Relaxed crystal structures

Sr3La4O9 (Cc), relaxed in HSE06:
{"group": "Cc", "cell": {"a": 11.796, "b": 7.276, "c": 13.399, "beta": 115.17}, "sites": [["Sr", "4a", 0, 0.066, 0], ["Sr", "4a", 0.097, 0.159, 0.2757], ["Sr", "4a", 0.1809, 0.4168, 0.9446], ["La", "4a", 0.0958, 0.3615, 0.6581], ["La", "4a", 0.3051, 0.1258, 0.5672], ["La", "4a", 0.3546, 0.3138, 0.2247], ["La", "4a", 0.3764, 0.1297, 0.8622], ["O", "4a", 0.0628, 0.1367, 0.8472], ["O", "4a", 0.0928, 0.268, 0.4727], ["O", "4a", 0.1303, 0.3457, 0.1073], ["O", "4a", 0.1983, 0.0616, 0.6817], ["O", "4a", 0.2916, 0.4293, 0.8187], ["O", "4a", 0.3313, 0.1738, 0.3965], ["O", "4a", 0.3698, 0.184, 0.044], ["O", "4a", 0.3834, 0.4194, 0.6219], ["O", "4a", 0.48, 0.0251, 0.7503]]}
